Relaxed surfaces of Bi4Se3 (R-3m)

Miller indices refer to the conventional cell with roughly a = 4.3 Å, c = 40.0 Å. A slab's termination, or an adsorbate's site, needn't be the most stable one. Unless it was free, the lattice is the bulk crystal's, which may come from another functional.

A (0001) slab (4 Bi and 3 Se atoms), relaxed in RPBE with the first 3 atoms held:
7
Lattice="4.2693 0 0 -2.1347 3.6973 0 0 0 25.5472" pbc="T T F"
Se 2.135 1.232 10.635
Bi 0 0 12.5
Se 0 2.465 14.041
Se 0 0 7.124
Bi 0 2.465 8.658
Bi 2.135 1.232 19.034
Bi 0 0 20.822

A (0001) slab with C added as an adsorbate (12 Bi, 1 C and 9 Se atoms), relaxed in RPBE with the first 15 atoms held:
22
Lattice="0 7.3947 0 -6.404 3.6973 0 0 0 25.5472" pbc="T T F"
Se 0 0 5.874
Se -2.135 3.697 5.874
Se -4.269 7.395 5.874
Bi -4.269 2.465 7.408
Bi 0 2.465 7.408
Bi -2.135 6.162 7.408
Se -2.135 1.232 9.385
Se -4.269 4.93 9.385
Se 0 4.93 9.385
Bi 0 0 11.25
Bi -2.135 3.697 11.25
Bi -4.269 7.395 11.25
Se -4.269 2.465 12.791
Se 0 2.465 12.791
Se -2.135 6.162 12.791
Bi -4.113 5.134 16.93
Bi -2.915 8.02 17.801
Bi -0.381 4.997 18.384
C -4.994 5.138 19.058
Bi -3.094 3.699 19.369
Bi -0.487 0.301 19.828
Bi -4.709 7.177 20.139

A (0001) slab with C added as an adsorbate (12 Bi, 1 C and 9 Se atoms), relaxed in RPBE with the first 15 atoms held:
22
Lattice="0 7.3947 0 -6.404 3.6973 0 0 0 25.5472" pbc="T T F"
Bi 0 0 3.475
Bi -2.135 3.697 3.475
Bi -4.269 7.395 3.475
Bi -2.135 1.232 5.263
Bi -4.269 4.93 5.263
Bi 0 4.93 5.263
Se -4.269 2.465 10.257
Se 0 2.465 10.257
Se -2.135 6.162 10.257
Bi 0 0 11.797
Bi -2.135 3.697 11.797
Bi -4.269 7.395 11.797
Se -2.135 1.232 13.662
Se -4.269 4.93 13.662
Se 0 4.93 13.662
Bi -6.324 5.961 15.431
Bi -1.982 6.269 15.693
Bi -4.203 9.403 16.096
C -0.786 0.555 16.782
Se -4.31 6.925 17.287
Se -1.767 2.023 17.723
Se -6.327 10.266 17.894

A (0001) slab (12 Bi and 9 Se atoms), relaxed in RPBE with the first 15 atoms held:
21
Lattice="0 7.3947 0 -6.404 3.6973 0 0 0 25.5472" pbc="T T F"
Se 0 0 5.874
Se -2.135 3.697 5.874
Se -4.269 7.395 5.874
Bi -4.269 2.465 7.408
Bi 0 2.465 7.408
Bi -2.135 6.162 7.408
Se -2.135 1.232 9.385
Se -4.269 4.93 9.385
Se 0 4.93 9.385
Bi 0 0 11.25
Bi -2.135 3.697 11.25
Bi -4.269 7.395 11.25
Se -4.269 2.465 12.791
Se 0 2.465 12.791
Se -2.135 6.162 12.791
Bi -4.341 4.814 17.694
Bi -0.067 4.836 17.685
Bi -2.201 8.511 17.689
Bi -2.197 3.589 19.475
Bi -4.343 7.289 19.474
Bi -0.068 7.287 19.489

A (0001) slab with O added as an adsorbate (12 Bi, 1 O and 9 Se atoms), relaxed in RPBE with the first 15 atoms held:
22
Lattice="0 7.3947 0 -6.404 3.6973 0 0 0 25.5472" pbc="T T F"
Se 0 0 5.874
Se -2.135 3.697 5.874
Se -4.269 7.395 5.874
Bi -4.269 2.465 7.408
Bi 0 2.465 7.408
Bi -2.135 6.162 7.408
Se -2.135 1.232 9.385
Se -4.269 4.93 9.385
Se 0 4.93 9.385
Bi 0 0 11.25
Bi -2.135 3.697 11.25
Bi -4.269 7.395 11.25
Se -4.269 2.465 12.791
Se 0 2.465 12.791
Se -2.135 6.162 12.791
Bi -6.309 7.831 17.527
Bi -2.23 7.831 17.527
Bi -4.269 4.358 18.186
Bi -1.921 2.826 19.395
Bi -0.214 6.523 19.395
Bi -4.269 7.513 19.81
O -4.269 5.402 20.05

A (0001) slab with O added as an adsorbate (12 Bi, 1 O and 9 Se atoms), relaxed in RPBE with the first 15 atoms held:
22
Lattice="0 7.3947 0 -6.404 3.6973 0 0 0 25.5472" pbc="T T F"
Se 0 0 5.874
Se -2.135 3.697 5.874
Se -4.269 7.395 5.874
Bi -4.269 2.465 7.408
Bi 0 2.465 7.408
Bi -2.135 6.162 7.408
Se -2.135 1.232 9.385
Se -4.269 4.93 9.385
Se 0 4.93 9.385
Bi 0 0 11.25
Bi -2.135 3.697 11.25
Bi -4.269 7.395 11.25
Se -4.269 2.465 12.791
Se 0 2.465 12.791
Se -2.135 6.162 12.791
Bi -2.769 1.598 17.833
Bi -4.182 4.959 18.012
Bi -6.385 8.537 18.012
Bi -6.264 3.617 19.858
Bi -2.508 3.598 20.123
Bi -4.37 7.767 20.123
O -4.542 2.623 20.866

A (0001) slab with CO added as an adsorbate (12 Bi, 1 C, 1 O and 9 Se atoms), relaxed in RPBE with the first 15 atoms held:
23
Lattice="0 7.3947 0 -6.404 3.6973 0 0 0 25.5472" pbc="T T F"
Bi 0 0 3.475
Bi -2.135 3.697 3.475
Bi -4.269 7.395 3.475
Bi -2.135 1.232 5.263
Bi -4.269 4.93 5.263
Bi 0 4.93 5.263
Se -4.269 2.465 10.257
Se 0 2.465 10.257
Se -2.135 6.162 10.257
Bi 0 0 11.797
Bi -2.135 3.697 11.797
Bi -4.269 7.395 11.797
Se -2.135 1.232 13.662
Se -4.269 4.93 13.662
Se 0 4.93 13.662
Bi -4.269 2.464 15.639
Bi 0 2.466 15.641
Bi -2.135 6.161 15.64
Se 0 0 17.172
Se -2.135 3.697 17.174
Se -4.269 7.394 17.174
O -0.142 1.303 21.444
C -6.399 3.95 21.863

A (1 1 -2 12) slab (24 Bi and 18 Se atoms), relaxed in r2SCAN+rVV10:
42
Lattice="7.3947 0 0 2.4649 16.0524 0 0 0 25.1439" pbc="T T F"
Bi 4.483 12.323 7.318
Bi 4.753 9.259 7.548
Se 7.389 9.544 7.966
Se 6.144 5.723 8.089
Se 4.923 1.561 8.22
Bi 7.026 13.816 8.175
Bi 7.114 2.993 8.977
Bi 8.357 7.073 8.982
Bi 9.075 11.651 8.982
Se 1.22 0.612 9.87
Se 2.497 4.618 9.909
Se 3.642 8.751 9.953
Bi 4.865 13.295 10.213
Bi 3.623 1.818 10.556
Bi 4.834 6.215 10.636
Bi 6.109 10.709 11.199
Se 6.234 3.552 11.49
Se 7.444 7.496 11.526
Se 7.382 15.575 11.727
Bi 8.611 12.253 11.93
Bi 7.284 0.831 12.536
Bi 1.364 5.154 12.548
Bi 2.474 9.778 13.19
Se 3.733 6.464 13.359
Se 2.416 2.436 13.598
Se 3.67 14.54 13.557
Bi 4.982 11.319 13.911
Bi 5.02 4.168 14.532
Bi 6.277 15.822 14.451
Bi 6.23 8.737 14.904
Se 7.457 13.282 15.138
Se 6.148 1.368 15.18
Se 7.426 5.373 15.219
Bi 1.529 2.999 16.107
Bi 2.022 10.387 16.139
Bi 2.75 14.964 16.1
Se 3.72 4.432 16.867
Bi 4.072 8.221 16.943
Se 2.497 0.26 16.996
Se 3.715 12.5 17.131
Bi 6.351 12.784 17.549
Bi 6.614 9.719 17.797

A (10-11) slab (16 Bi and 12 Se atoms), relaxed in r2SCAN+rVV10:
28
Lattice="4.2693 0 0 -2.1347 13.6488 0 0 0 29.8102" pbc="T T F"
Se 2.135 9.879 7.433
Bi 0 11.397 8.255
Bi 0 5.032 9.15
Se 0 0.048 9.356
Bi 2.135 7.053 9.83
Bi 2.135 1.892 10.351
Se 0 10.425 10.846
Se 0 3.523 11.556
Bi 2.135 12.165 11.754
Bi 2.135 6.072 12.701
Se 2.135 0.466 12.809
Bi 0 8.019 13.552
Bi 0 2.248 14.329
Se 2.135 10.835 14.494
Se 2.135 3.815 15.316
Bi 0 12.402 15.481
Bi 0 6.632 16.259
Se 0 0.535 17.002
Bi 2.135 8.578 17.109
Bi 2.135 2.486 18.056
Se 0 11.127 18.254
Se 0 4.225 18.964
Bi 2.135 12.759 19.459
Bi 2.135 7.598 19.98
Se 2.135 0.954 20.454
Bi 0 9.618 20.66
Bi 0 3.254 21.555
Se 2.135 4.771 22.377

A (10-11) slab (24 Bi and 18 Se atoms), relaxed in r2SCAN+rVV10:
42
Lattice="4.2693 0 0 -2.1347 13.6488 0 0 0 37.1747" pbc="T T F"
Se 2.135 9.84 7.387
Bi 0 11.35 8.221
Bi 0 5.024 8.979
Se 2.135 13.621 9.324
Bi 2.135 7.02 9.722
Bi 2.135 1.792 10.31
Se 0 10.362 10.813
Se 0 3.521 11.386
Bi 2.135 12.081 11.757
Bi 2.135 6.064 12.609
Se 2.135 0.454 12.733
Bi 0 7.987 13.531
Bi 0 2.343 14.179
Se 2.135 10.806 14.517
Se 2.135 3.872 15.225
Bi 0 12.362 15.58
Bi 0 6.557 16.206
Se 0 0.725 16.719
Bi 2.135 8.393 17.268
Bi 2.135 2.565 17.932
Se 0 11.146 18.106
Se 0 4.172 19.069
Bi 2.135 12.753 19.243
Bi 2.135 6.925 19.907
Se 2.135 0.944 20.456
Bi 0 8.761 20.969
Bi 0 2.956 21.595
Se 2.135 11.447 21.95
Se 2.135 4.512 22.658
Bi 0 12.975 22.996
Bi 0 7.331 23.644
Se 0 1.216 24.441
Bi 2.135 9.254 24.566
Bi 2.135 3.237 25.418
Se 0 11.797 25.789
Se 0 4.956 26.362
Bi 2.135 13.526 26.864
Bi 2.135 8.298 27.452
Se 2.135 1.698 27.85
Bi 0 10.294 28.195
Bi 0 3.968 28.954
Se 2.135 5.478 29.787

A (1 0 -1 34) slab (36 Bi and 27 Se atoms), relaxed in r2SCAN+rVV10 with the first 35 atoms held:
63
Lattice="4.2693 0 0 0 44.0529 0 0 0 28.451" pbc="T T F"
Bi 0 14.144 11.704
Se 0 19.298 11.793
Se 0 8.884 11.944
Bi 2.135 33.52 11.887
Bi 2.135 28.3 12.001
Se 0 42.522 12.094
Bi 0 3.623 12.184
Bi 2.135 17.661 12.845
Se 2.135 22.815 12.934
Bi 0 37.037 13.028
Se 2.135 12.4 13.085
Bi 0 31.817 13.141
Se 2.135 1.986 13.235
Bi 2.135 7.14 13.324
Bi 0 21.178 13.986
Se 0 26.332 14.075
Se 0 15.917 14.225
Bi 2.135 40.554 14.169
Bi 2.135 35.334 14.282
Se 0 5.503 14.376
Bi 0 10.657 14.465
Bi 2.135 24.695 15.127
Se 2.135 29.848 15.216
Bi 0 0.018 15.309
Se 2.135 19.434 15.366
Bi 0 38.851 15.423
Se 2.135 9.02 15.517
Bi 2.135 14.174 15.606
Bi 0 28.212 16.267
Se 0 33.365 16.357
Bi 2.135 3.535 16.45
Se 0 22.951 16.507
Bi 2.135 42.368 16.564
Se 0 12.537 16.658
Bi 0 17.691 16.747
Se 0 5.357 7.296
Se 2.135 8.847 8.307
Bi 2.135 3.741 8.497
Bi 0 7.239 9.298
Se 0 12.276 9.514
Se 0 2.051 9.722
Bi 2.135 26.286 9.745
Bi 2.135 10.668 10.535
Se 2.135 15.759 10.679
Bi 0 29.985 10.712
Se 2.135 5.379 10.755
Bi 2.135 0.035 11.216
Bi 0 24.88 11.3
Bi 2.135 31.802 17.235
Bi 0 6.931 17.513
Bi 0 1.835 17.729
Se 2.135 26.476 17.691
Se 2.135 16.052 17.771
Bi 2.135 21.164 17.911
Bi 2.135 10.44 18.284
Se 0 29.765 18.699
Bi 2.135 5.323 18.878
Se 0 19.557 18.936
Bi 0 24.606 19.137
Bi 0 8.976 19.763
Bi 2.135 28.106 19.986
Se 2.135 23 20.132
Se 0 26.491 21.159

A (20-25) slab (24 Bi and 18 Se atoms), relaxed in r2SCAN+rVV10 with the first 18 atoms held:
42
Lattice="4.2693 0 0 -2.1347 27.8757 0 0 0 26.7986" pbc="T T F"
Bi 0 5.79 11.185
Bi 0 15.607 11.488
Bi 0 25.798 11.705
Bi 2.135 7.739 12.007
Se 2.135 17.347 12.357
Se 0 0 12.498
Se 0 10.528 12.639
Bi 0 20.137 12.988
Bi 2.135 2.078 13.291
Bi 2.135 12.269 13.508
Bi 2.135 22.085 13.81
Se 0 3.818 14.16
Se 0 14.347 14.301
Se 0 24.875 14.442
Bi 2.135 6.608 14.791
Bi 2.135 16.424 15.093
Bi 2.135 26.615 15.311
Bi 0 8.556 15.613
Se 0 23.146 7.543
Bi 2.135 4.373 7.776
Bi 2.135 24.729 8.246
Bi 0 6.47 8.275
Se 0 27.033 9.184
Se 2.135 9.653 9.378
Bi 0 1.178 9.721
Bi 2.135 18.529 9.801
Bi 0 11.341 9.978
Bi 0 20.677 10.014
Se 2.135 3.132 10.225
Se 2.135 13.598 10.865
Se 2.135 23.999 10.927
Se 2.135 0.804 15.746
Se 0 18.233 15.857
Se 2.135 11.323 16.213
Bi 0 3.05 16.832
Bi 2.135 21.463 16.764
Bi 0 13.132 16.942
Bi 0 23.616 16.971
Se 2.135 4.648 17.521
Se 2.135 15.179 17.593
Bi 0 17.468 18.534
Se 2.135 19.048 19.256

A (1 0 -1 13) slab (20 Bi and 15 Se atoms), relaxed in r2SCAN+rVV10 with the first 14 atoms held:
35
Lattice="4.2693 0 0 -2.1347 21.0112 0 0 0 27.6412" pbc="T T F"
Bi 0 18.785 11.656
Bi 2.135 7.168 12.014
Se 2.135 16.648 12.271
Bi 0 5.117 12.527
Bi 0 14.511 12.885
Se 2.135 12.597 13.235
Se 2.135 2.507 13.698
Bi 0 0.594 14.048
Bi 0 9.988 14.406
Se 0 19.467 14.663
Bi 2.135 7.936 14.919
Bi 2.135 17.33 15.277
Se 0 15.416 15.627
Se 0 5.327 16.09
Bi 2.135 1.316 7.449
Bi 2.135 20.349 8.161
Se 0 17.739 9.039
Bi 2.135 15.839 9.545
Bi 0 4.405 9.599
Se 0 13.824 10.03
Bi 2.135 2.403 10.274
Bi 2.135 11.525 10.609
Se 0 9.823 11.092
Se 2.135 20.652 11.057
Bi 2.135 12.789 16.45
Bi 2.135 3.417 16.568
Se 0 1.224 17.096
Bi 0 10.912 17.339
Bi 0 20.013 17.702
Se 2.135 18.125 17.993
Se 2.135 8.047 18.42
Bi 0 6.305 18.705
Se 2.135 3.916 19.366
Bi 0 1.839 19.886
Se 0 20.928 20.316

A (10-13) slab (36 Bi and 27 Se atoms), relaxed in r2SCAN+rVV10 with the first 27 atoms held:
63
Lattice="4.2693 0 0 -2.1347 42.2607 0 0 0 26.969" pbc="T T F"
Se 2.135 2.915 11.414
Bi 0 35.561 11.475
Bi 0 25.74 11.592
Bi 0 15.55 11.809
Bi 0 5.729 11.926
Se 2.135 38.375 11.987
Se 2.135 27.85 12.295
Se 2.135 17.326 12.604
Bi 2.135 7.711 12.664
Bi 0 40.151 12.781
Bi 0 29.96 12.999
Bi 0 20.139 13.115
Se 0 10.525 13.176
Se 0 0 13.484
Se 2.135 31.736 13.793
Bi 2.135 22.121 13.854
Bi 2.135 12.301 13.97
Bi 2.135 2.11 14.188
Bi 0 34.55 14.305
Se 0 24.935 14.365
Se 0 14.41 14.674
Se 0 3.886 14.982
Bi 2.135 36.532 15.043
Bi 2.135 26.711 15.16
Bi 2.135 16.52 15.377
Bi 2.135 6.699 15.494
Se 0 39.345 15.555
Se 0 22.923 7.574
Bi 2.135 24.54 8.208
Se 0 37.38 8.644
Bi 2.135 3.961 8.824
Bi 0 6.107 8.967
Se 0 26.875 9.041
Bi 2.135 39 9.275
Bi 2.135 28.95 9.604
Se 2.135 9.522 9.91
Bi 2.135 18.409 10.001
Bi 0 20.568 10.122
Se 0 30.79 10.247
Se 0 41.3 10.195
Bi 0 11.221 10.444
Bi 0 1.022 10.664
Se 2.135 23.902 10.914
Bi 2.135 33.504 11.042
Se 2.135 13.509 11.277
Se 0 28.751 15.692
Bi 0 8.757 15.927
Se 0 18.359 16.055
Bi 2.135 41.238 16.305
Bi 2.135 31.039 16.525
Se 2.135 11.471 16.722
Se 2.135 0.96 16.774
Bi 2.135 21.693 16.847
Bi 0 23.852 16.968
Se 0 32.738 17.059
Bi 0 13.31 17.365
Bi 0 3.26 17.694
Se 2.135 15.386 17.928
Bi 2.135 36.154 18.002
Bi 0 38.3 18.145
Se 2.135 4.88 18.325
Bi 0 17.721 18.761
Se 2.135 19.338 19.395

A (1 0 -1 22) slab (28 Bi and 21 Se atoms), relaxed in r2SCAN+rVV10 with the first 21 atoms held:
49
Lattice="4.2693 0 0 0 30.3304 0 0 0 28.1937" pbc="T T F"
Bi 0 5.262 11.885
Bi 2.135 23.075 12.103
Se 2.135 17.512 12.201
Se 0 10.499 12.44
Se 2.135 3.486 12.679
Bi 2.135 28.253 12.776
Bi 0 15.736 12.994
Bi 2.135 8.568 13.542
Bi 0 26.381 13.76
Se 0 20.817 13.858
Se 2.135 13.804 14.097
Se 0 6.791 14.336
Bi 0 1.228 14.433
Bi 2.135 19.041 14.651
Bi 0 11.873 15.199
Bi 2.135 29.686 15.417
Se 2.135 24.122 15.515
Se 0 17.109 15.754
Se 2.135 10.096 15.993
Bi 2.135 4.533 16.09
Bi 0 22.346 16.308
Se 0 7.722 7.282
Bi 0 18.168 8.033
Bi 2.135 5.944 8.197
Se 2.135 10.989 8.852
Se 0 4.125 9.222
Bi 2.135 16.498 9.275
Bi 2.135 21.668 9.435
Bi 0 9.237 9.58
Bi 2.135 1.939 10.363
Bi 0 19.876 10.547
Se 0 14.152 10.559
Se 2.135 7.198 10.732
Se 0 0.326 11.085
Bi 0 24.948 11.092
Bi 2.135 12.4 11.342
Bi 2.135 15.132 16.884
Bi 0 2.676 17.114
Se 0 27.278 17.148
Bi 0 7.813 17.3
Se 2.135 20.379 17.462
Se 0 13.389 17.648
Bi 2.135 25.654 17.845
Bi 2.135 6.187 18.622
Bi 0 18.324 18.618
Se 0 23.484 19.003
Se 2.135 16.587 19.358
Bi 2.135 21.63 19.957
Se 0 19.859 20.898

A (20-25) slab (48 Bi and 36 Se atoms), relaxed in r2SCAN+rVV10 with the first 34 atoms held:
84
Lattice="4.2693 0 0 0 55.7513 0 0 0 25.2776" pbc="T T F"
Se 0 18.165 10.695
Se 2.135 46.04 10.695
Se 2.135 0.817 10.836
Se 0 28.693 10.836
Se 2.135 11.346 10.977
Se 0 39.221 10.977
Bi 2.135 20.954 11.326
Bi 0 48.83 11.326
Bi 0 2.895 11.629
Bi 2.135 30.771 11.629
Bi 0 13.086 11.846
Bi 2.135 40.962 11.846
Bi 0 22.903 12.148
Bi 2.135 50.778 12.148
Se 2.135 4.636 12.498
Se 0 32.511 12.498
Se 2.135 15.164 12.639
Se 0 43.04 12.639
Se 2.135 25.692 12.78
Se 0 53.568 12.78
Bi 0 7.425 13.129
Bi 2.135 35.301 13.129
Bi 0 17.242 13.432
Bi 2.135 45.117 13.432
Bi 0 27.432 13.649
Bi 2.135 55.308 13.649
Bi 2.135 9.374 13.951
Bi 0 37.249 13.951
Se 2.135 18.982 14.301
Se 0 46.858 14.301
Se 0 1.635 14.442
Se 2.135 29.51 14.442
Se 0 12.163 14.583
Se 2.135 40.039 14.583
Se 0 55.637 7.405
Se 0 10.539 7.542
Se 2.135 38.344 7.618
Bi 0 29.319 8.097
Bi 2.135 1.683 8.231
Bi 0 19.388 8.176
Bi 2.135 47.242 8.169
Bi 2.135 12.091 8.293
Bi 0 39.932 8.299
Bi 2.135 21.536 8.401
Bi 0 49.387 8.395
Se 2.135 31.046 8.549
Se 0 3.649 9.004
Se 2.135 52.451 9.145
Se 0 24.807 9.221
Se 0 14.358 9.318
Se 2.135 42.217 9.317
Bi 0 54.13 9.711
Bi 2.135 26.478 9.774
Bi 2.135 16.309 9.858
Bi 0 33.767 9.862
Bi 0 44.181 9.87
Bi 2.135 6.161 9.991
Bi 0 8.295 10.226
Bi 2.135 35.888 10.16
Bi 0 22.315 15.117
Bi 2.135 49.908 15.052
Bi 0 52.042 15.287
Bi 2.135 14.023 15.408
Bi 2.135 24.436 15.415
Bi 0 41.895 15.42
Bi 0 31.725 15.504
Bi 2.135 4.074 15.567
Se 0 15.986 15.961
Se 2.135 43.845 15.959
Se 0 5.753 16.133
Se 2.135 33.397 16.056
Se 2.135 54.555 16.273
Se 0 27.157 16.729
Bi 2.135 8.817 16.882
Bi 0 36.667 16.877
Bi 0 0.769 17.047
Bi 2.135 18.272 16.978
Bi 0 46.112 16.985
Bi 0 10.961 17.108
Bi 2.135 38.816 17.102
Bi 2.135 28.885 17.181
Se 0 19.859 17.659
Se 2.135 47.664 17.736
Se 2.135 2.566 17.872

A (20-25) slab (24 Bi and 18 Se atoms), relaxed in r2SCAN+rVV10 with the first 17 atoms held:
42
Lattice="4.2693 0 0 -2.1347 27.8757 0 0 0 25.1366" pbc="T T F"
Se 0 18.165 10.695
Se 2.135 0.817 10.836
Se 2.135 11.346 10.977
Bi 2.135 20.954 11.326
Bi 0 2.895 11.629
Bi 0 13.086 11.846
Bi 0 22.903 12.148
Se 2.135 4.636 12.498
Se 2.135 15.164 12.639
Se 2.135 25.692 12.78
Bi 0 7.425 13.129
Bi 0 17.242 13.432
Bi 0 27.432 13.649
Bi 2.135 9.374 13.951
Se 2.135 18.982 14.301
Se 0 1.635 14.442
Se 0 12.163 14.583
Se 2.135 27.751 7.37
Se 0 10.51 7.567
Bi 2.135 1.711 8.167
Bi 0 19.413 8.181
Bi 2.135 12.076 8.294
Bi 2.135 21.564 8.405
Se 0 3.635 8.988
Se 0 24.6 9.14
Se 0 14.353 9.319
Bi 2.135 26.302 9.675
Bi 2.135 6.127 9.942
Bi 2.135 16.31 9.861
Bi 0 8.255 10.229
Bi 0 22.266 15.113
Bi 2.135 24.407 15.343
Bi 2.135 14.021 15.411
Bi 2.135 3.885 15.485
Se 0 15.979 15.961
Se 0 5.535 16.088
Se 0 27.175 16.69
Bi 2.135 8.839 16.884
Bi 2.135 18.251 16.98
Bi 0 1.059 17.121
Bi 0 10.982 17.112
Se 0 19.823 17.689

A (10-15) slab (40 Bi and 30 Se atoms), relaxed in r2SCAN+rVV10 with the first 28 atoms held:
70
Lattice="4.2693 0 0 -2.1347 44.7737 0 0 0 26.7505" pbc="T T F"
Se 0 1.021 11.193
Bi 2.135 3.881 11.25
Se 2.135 27.305 11.457
Bi 0 5.955 11.663
Se 2.135 8.814 11.72
Bi 0 29.5 11.815
Bi 0 10.694 12.221
Se 2.135 31.379 12.316
Bi 0 34.239 12.373
Se 2.135 12.889 12.579
Bi 2.135 36.313 12.786
Se 0 39.172 12.842
Bi 0 15.084 12.937
Bi 2.135 41.052 13.343
Se 2.135 16.964 13.438
Bi 0 19.823 13.495
Se 0 43.247 13.702
Bi 2.135 21.897 13.908
Se 0 24.757 13.965
Bi 0 0.668 14.06
Bi 2.135 26.637 14.466
Se 2.135 2.548 14.561
Bi 0 5.407 14.618
Se 0 28.831 14.824
Bi 2.135 7.482 15.031
Se 0 10.341 15.087
Bi 2.135 31.026 15.182
Bi 2.135 12.221 15.588
Se 0 21.621 7.41
Bi 2.135 23.329 7.766
Se 0 25.77 8.183
Bi 2.135 27.91 8.527
Se 0 7.321 8.634
Bi 2.135 9.043 8.956
Se 0 29.775 8.985
Bi 0 34.572 9.358
Se 0 11.422 9.525
Bi 2.135 32.459 9.455
Se 2.135 37.658 9.62
Bi 2.135 13.544 9.739
Se 0 15.456 10.084
Bi 0 39.366 10.06
Bi 2.135 18.126 10.444
Bi 0 20.217 10.425
Se 2.135 23.189 10.546
Se 2.135 41.74 10.691
Bi 0 25.115 10.849
Bi 0 43.904 10.865
Se 0 32.954 15.579
Se 0 14.33 15.79
Bi 2.135 35.756 15.802
Bi 0 37.868 16.04
Bi 2.135 16.71 16.25
Se 0 18.484 16.476
Se 2.135 40.721 16.512
Bi 0 23.829 16.765
Bi 0 42.71 16.769
Se 0 0.017 16.92
Bi 2.135 21.686 16.884
Bi 2.135 2.371 17.339
Se 2.135 26.436 17.308
Se 0 4.151 17.562
Bi 0 28.337 17.723
Bi 0 9.757 17.826
Bi 2.135 7.611 18.017
Se 2.135 30.426 17.978
Bi 0 32.776 18.391
Se 2.135 34.484 18.862
Bi 0 37.792 19.049
Bi 2.135 39.934 19.148
